Relaxed surfaces of Pt3PbSb2 (Cmcm)

Miller indices refer to the conventional cell with roughly a = 4.2 Å, b = 22.0 Å, c = 5.5 Å. A slab's termination, or an adsorbate's site, needn't be the most stable one. Unless it was free, the lattice is the bulk crystal's, which may come from another functional.

A (010) slab (2 Pb, 6 Pt and 4 Sb atoms), relaxed in RPBE:
12
Lattice="4.2884 0 0 0 5.5913 0 0 0 24.3533" pbc="T T F"
Sb 0 1.398 7.371
Pt 2.144 2.81 8.466
Pt 2.144 5.577 8.466
Sb 0 4.193 9.613
Pb 2.144 1.398 10.927
Pt 0 0 12.177
Pt 0 2.796 12.177
Pb 2.144 4.193 13.426
Sb 0 1.398 14.74
Pt 2.144 0.014 15.887
Pt 2.144 2.781 15.887
Sb 0 4.193 16.982

A (010) slab with H added as an adsorbate (1 H, 4 Pb, 12 Pt and 8 Sb atoms), relaxed in RPBE with the first 16 atoms held:
25
Lattice="4.2884 5.5913 0 -4.2884 5.5913 0 0 0 24.3533" pbc="T T F"
Sb 0 1.398 6.121
Sb 0 6.989 6.121
Pt -2.144 2.81 7.216
Pt 2.144 2.81 7.216
Pt -2.144 5.577 7.216
Pt 2.144 5.577 7.216
Sb 0 4.193 8.363
Sb 0 9.785 8.363
Pb -2.144 6.989 9.677
Pb 2.144 6.989 9.677
Pt 0 0 10.927
Pt 0 2.796 10.927
Pt 0 5.591 10.927
Pt 0 8.387 10.927
Pb -2.144 4.193 12.176
Pb 2.144 4.193 12.176
Sb 0.023 1.398 13.452
Sb -0.021 6.989 13.452
Pt -2.143 5.596 14.638
Pt -2.143 8.381 14.638
Pt 2.146 5.595 14.739
Pt 2.146 8.381 14.739
Sb 0.001 4.193 15.77
H 2.147 6.988 15.81
Sb 0.001 9.784 15.77

A (010) slab with H added as an adsorbate (1 H, 4 Pb, 12 Pt and 8 Sb atoms), relaxed in RPBE with the first 16 atoms held:
25
Lattice="4.2884 5.5913 0 -4.2884 5.5913 0 0 0 24.3533" pbc="T T F"
Sb 0 1.398 6.121
Sb 0 6.989 6.121
Pt -2.144 2.81 7.216
Pt 2.144 2.81 7.216
Pt -2.144 5.577 7.216
Pt 2.144 5.577 7.216
Sb 0 4.193 8.363
Sb 0 9.785 8.363
Pb -2.144 6.989 9.677
Pb 2.144 6.989 9.677
Pt 0 0 10.927
Pt 0 2.796 10.927
Pt 0 5.591 10.927
Pt 0 8.387 10.927
Pb -2.144 4.193 12.176
Pb 2.144 4.193 12.176
Sb 0 1.329 13.438
Sb 0 7.058 13.438
Pt -2.183 5.619 14.665
Pt 2.183 5.619 14.665
Pt -2.105 8.359 14.665
Pt 2.105 8.359 14.665
Sb 0 4.193 15.59
Sb 0 9.785 15.758
H 0 4.193 17.321
